Relaxed structures from a DFT study of these cases:
- Nb (Im-3m)
- pseudomorphic Nb on Al(111)

They can include metastable forms and reference structures, such as a clean host or a free molecule. Learned potentials proposed many of the starting structures, and made any amorphous part.

Whole layers (Al8Nb), relaxed in r2SCAN+rVV10 with the first 2 atoms held:
9
Lattice="2.821 0 0 1.4105 2.4431 0 0 0 38.1" pbc="T T F"
Al 1.41 0.814 2
Al 2.821 1.629 4.303
Al 0 0 6.608
Al 1.41 0.814 8.922
Al 2.821 1.628 11.228
Al 1.411 2.442 13.544
Al 1.41 0.813 15.842
Al 2.821 1.627 18.159
Nb 1.41 2.441 20.452

Whole layers (Al8Nb), relaxed in r2SCAN+rVV10 with the first 2 atoms held:
9
Lattice="2.821 0 0 1.4105 2.4431 0 0 0 38.1" pbc="T T F"
Al 1.41 0.814 2
Al 2.821 1.629 4.303
Al 0 0 6.606
Al 1.411 0.815 8.918
Al 2.821 1.629 11.221
Al 0 0 13.532
Al 1.41 0.815 15.84
Al 2.821 1.629 18.145
Nb 1.41 0.815 20.434

Whole layers (Al8Nb), relaxed in PBEsol with the first 2 atoms held:
9
Lattice="2.8386 0 0 1.4193 2.4583 0 0 0 38.337" pbc="T T F"
Al 1.419 0.819 2.012
Al 2.839 1.639 4.33
Al 2.839 0.001 6.643
Al 1.419 0.821 8.966
Al 2.839 1.642 11.286
Al 2.839 0.004 13.615
Al 1.419 0.825 15.919
Al 2.839 1.646 18.239
Nb 2.839 0.007 20.508

Whole layers (Al8Nb), relaxed in rev-vdW-DF2 with the first 2 atoms held:
9
Lattice="2.8594 0 0 1.4297 2.4763 0 0 0 38.6185" pbc="T T F"
Al 1.43 0.826 2.027
Al 2.859 1.651 4.362
Al 0 0 6.686
Al 1.43 0.826 9.024
Al 2.859 1.652 11.36
Al 2.859 0.002 13.706
Al 1.43 0.828 16.019
Al 2.859 1.654 18.344
Nb 2.859 0.003 20.622

Whole layers (Al8Nb), relaxed in RPBE with the first 2 atoms held:
9
Lattice="2.8748 0 0 1.4374 2.4897 0 0 0 38.8269" pbc="T T F"
Al 1.437 0.83 2.038
Al 2.875 1.66 4.385
Al 0 0 6.725
Al 1.437 0.83 9.077
Al 2.875 1.66 11.426
Al 0 0 13.784
Al 1.437 0.83 16.114
Al 2.875 1.66 18.459
Nb 2.875 0.001 20.758

Whole layers (Al8Nb2), relaxed in r2SCAN+rVV10 with the first 2 atoms held:
10
Lattice="2.821 0 0 1.4105 2.4431 0 0 0 38.1" pbc="T T F"
Al 1.41 0.814 2
Al 2.821 1.629 4.303
Al 1.411 2.442 6.607
Al 1.411 0.82 8.919
Al 2.821 1.633 11.225
Al 2.821 0.008 13.536
Al 1.41 0.8 15.834
Al 2.821 1.625 18.15
Nb 2.821 0.021 20.499
Nb 1.41 1.214 23.049

Whole layers (Al8Nb2), relaxed in r2SCAN+rVV10 with the first 2 atoms held:
10
Lattice="2.821 0 0 1.4105 2.4431 0 0 0 38.1" pbc="T T F"
Al 1.41 0.814 2
Al 2.821 1.629 4.303
Al 2.821 0.008 6.608
Al 1.41 0.823 8.92
Al 2.821 1.639 11.229
Al 2.821 0.007 13.538
Al 1.411 0.836 15.841
Al 2.821 1.653 18.153
Nb 2.821 0.008 20.501
Nb 2.821 1.283 23.053

Whole layers (Al8Nb2), relaxed in r2SCAN+rVV10 with the first 2 atoms held:
10
Lattice="2.821 0 0 1.4105 2.4431 0 0 0 38.1" pbc="T T F"
Al 1.41 0.814 2
Al 2.821 1.629 4.303
Al 1.412 2.441 6.609
Al 1.413 0.811 8.923
Al 2.83 1.621 11.23
Al 1.416 2.437 13.541
Al 1.421 0.804 15.841
Al 2.816 1.627 18.162
Nb 1.413 2.437 20.511
Nb 3.497 1.233 22.981

Whole layers (Al8Nb2), relaxed in PBEsol with the first 2 atoms held:
10
Lattice="2.8386 0 0 1.4193 2.4583 0 0 0 38.337" pbc="T T F"
Al 1.419 0.819 2.012
Al 2.839 1.639 4.33
Al 1.422 2.458 6.644
Al 1.423 0.819 8.968
Al 2.85 1.635 11.286
Al 0.005 0.001 13.607
Al 1.428 0.818 15.915
Al 2.828 1.65 18.244
Nb 2.838 0.006 20.571
Nb 3.523 1.249 22.988

Whole layers (Al8Nb2), relaxed in rev-vdW-DF2 with the first 2 atoms held:
10
Lattice="2.8594 0 0 1.4297 2.4763 0 0 0 38.6185" pbc="T T F"
Al 1.43 0.826 2.027
Al 2.859 1.651 4.362
Al 0 0.001 6.689
Al 1.429 0.829 9.028
Al 2.865 1.652 11.363
Al 2.853 0.009 13.7
Al 1.427 0.834 16.02
Al 2.831 1.675 18.359
Nb 2.842 0.019 20.696
Nb 3.533 1.271 23.125

Whole layers (Al8Nb2), relaxed in RPBE with the first 2 atoms held:
10
Lattice="2.8748 0 0 1.4374 2.4897 0 0 0 38.8269" pbc="T T F"
Al 1.437 0.83 2.038
Al 2.875 1.66 4.385
Al 0.001 0.001 6.727
Al 1.44 0.831 9.08
Al 2.885 1.658 11.427
Al 0.003 0.004 13.778
Al 1.446 0.832 16.113
Al 2.862 1.675 18.471
Nb 2.872 0.011 20.831
Nb 3.568 1.27 23.29

Whole layers (Al8Nb3), relaxed in r2SCAN+rVV10 with the first 2 atoms held:
11
Lattice="2.821 0 0 1.4105 2.4431 0 0 0 38.1" pbc="T T F"
Al 1.41 0.814 2
Al 2.821 1.629 4.303
Al 2.821 0.009 6.607
Al 1.41 0.828 8.917
Al 2.821 1.653 11.223
Al 2.821 0.024 13.536
Al 1.411 0.848 15.834
Al 2.821 1.665 18.141
Nb 2.821 0.029 20.484
Nb 2.821 1.274 23.079
Nb 1.41 1.325 25.556

Whole layers (Al8Nb3), relaxed in r2SCAN+rVV10 with the first 2 atoms held:
11
Lattice="2.821 0 0 1.4105 2.4431 0 0 0 38.1" pbc="T T F"
Al 1.41 0.814 2
Al 2.821 1.629 4.303
Al 1.411 2.438 6.608
Al 1.411 0.806 8.92
Al 2.821 1.615 11.226
Al 1.411 2.432 13.54
Al 1.41 0.801 15.841
Al 2.821 1.603 18.153
Nb 1.41 2.381 20.49
Nb 2.821 1.011 23.043
Nb 2.821 2.114 25.558

Whole layers (Al8Nb3), relaxed in r2SCAN+rVV10 with the first 2 atoms held:
11
Lattice="2.821 0 0 1.4105 2.4431 0 0 0 38.1" pbc="T T F"
Al 1.41 0.814 2
Al 2.821 1.629 4.303
Al 2.815 0 6.61
Al 1.403 0.815 8.924
Al 2.81 1.625 11.232
Al 4.226 2.44 13.545
Al 1.409 0.809 15.847
Al 2.812 1.63 18.16
Nb 2.8 0 20.509
Nb 3.464 1.214 23.057
Nb 2.761 2.417 25.544

Whole layers (Al8Nb3), relaxed in r2SCAN+rVV10 with the first 2 atoms held:
11
Lattice="2.821 0 0 1.4105 2.4431 0 0 0 38.1" pbc="T T F"
Al 1.41 0.814 2
Al 2.821 1.629 4.303
Al 1.418 2.442 6.613
Al 1.419 0.815 8.929
Al 2.836 1.627 11.237
Al 0.004 0.004 13.552
Al 1.419 0.816 15.858
Al 2.815 1.638 18.179
Nb 2.808 0.012 20.523
Nb 3.491 1.246 23.044
Nb 2.783 0.027 25.499

Whole layers (Al8Nb3), relaxed in PBEsol with the first 2 atoms held:
11
Lattice="2.8386 0 0 1.4193 2.4583 0 0 0 38.337" pbc="T T F"
Al 1.419 0.819 2.012
Al 2.839 1.639 4.33
Al 1.427 2.452 6.648
Al 1.427 0.811 8.976
Al 2.853 1.624 11.296
Al 1.419 2.45 13.621
Al 1.421 0.808 15.935
Al 2.822 1.636 18.268
Nb 4.236 2.458 20.59
Nb 3.506 1.239 23.054
Nb 2.793 0.01 25.446

Whole layers (Al8Nb3), relaxed in rev-vdW-DF2 with the first 2 atoms held:
11
Lattice="2.8594 0 0 1.4297 2.4763 0 0 0 38.6185" pbc="T T F"
Al 1.43 0.826 2.027
Al 2.859 1.651 4.362
Al 1.44 2.47 6.695
Al 1.441 0.819 9.037
Al 2.881 1.639 11.373
Al 1.434 2.474 13.715
Al 1.44 0.821 16.042
Al 2.847 1.659 18.386
Nb 2.842 0.011 20.718
Nb 3.536 1.261 23.195
Nb 2.818 0.025 25.601

Whole layers (Al8Nb3), relaxed in RPBE with the first 2 atoms held:
11
Lattice="2.8748 0 0 1.4374 2.4897 0 0 0 38.8269" pbc="T T F"
Al 1.437 0.83 2.038
Al 2.875 1.66 4.385
Al 1.445 2.484 6.731
Al 1.446 0.822 9.086
Al 2.892 1.645 11.435
Al 1.442 2.481 13.79
Al 1.447 0.818 16.131
Al 2.865 1.657 18.491
Nb 4.298 2.489 20.846
Nb 3.558 1.255 23.364
Nb 2.836 0.012 25.804

Whole layers (Al8Nb), relaxed in r2SCAN+rVV10 with the first 2 atoms held:
9
Lattice="2.821 0 0 1.4105 2.4431 0 0 0 38.1" pbc="T T F"
Al 1.41 0.814 2
Al 2.821 1.629 4.303
Al 2.821 0.003 6.591
Al 1.411 0.821 8.892
Al 2.821 1.638 11.199
Al 2.821 0.012 13.482
Al 1.411 0.83 15.793
Nb 2.821 1.646 18.101
Al 2.821 0.017 20.493

Whole layers (Al8Nb), relaxed in r2SCAN+rVV10 with the first 2 atoms held:
9
Lattice="2.821 0 0 1.4105 2.4431 0 0 0 38.1" pbc="T T F"
Al 1.41 0.814 2
Al 2.821 1.629 4.303
Al 2.821 0.002 6.587
Al 1.41 0.817 8.886
Al 2.821 1.633 11.191
Al 2.821 0.006 13.471
Al 1.411 0.822 15.785
Nb 2.821 1.636 18.093
Al 1.41 0.822 20.481

Whole layers (Al8Nb), relaxed in PBEsol with the first 2 atoms held:
9
Lattice="2.8386 0 0 1.4193 2.4583 0 0 0 38.337" pbc="T T F"
Al 1.419 0.819 2.012
Al 2.839 1.639 4.33
Al 1.419 2.458 6.621
Al 1.419 0.818 8.929
Al 2.839 1.637 11.247
Al 1.419 2.455 13.532
Al 1.419 0.816 15.851
Nb 2.839 1.635 18.132
Al 1.419 0.816 20.493

Whole layers (Al8Nb), relaxed in rev-vdW-DF2 with the first 2 atoms held:
9
Lattice="2.8594 0 0 1.4297 2.4763 0 0 0 38.6185" pbc="T T F"
Al 1.43 0.826 2.027
Al 2.859 1.651 4.362
Al 2.859 0.001 6.664
Al 1.43 0.828 8.988
Al 2.859 1.656 11.324
Al 2.859 0.006 13.619
Al 1.43 0.833 15.946
Nb 2.859 1.659 18.235
Al 1.43 0.834 20.612

Whole layers (Al8Nb), relaxed in RPBE with the first 2 atoms held:
9
Lattice="2.8748 0 0 1.4374 2.4897 0 0 0 38.8269" pbc="T T F"
Al 1.437 0.83 2.038
Al 2.875 1.66 4.385
Al 0 0 6.702
Al 1.437 0.83 9.038
Al 2.875 1.659 11.386
Al 0 0 13.698
Al 1.437 0.83 16.041
Nb 2.875 1.66 18.355
Al 1.437 0.83 20.754
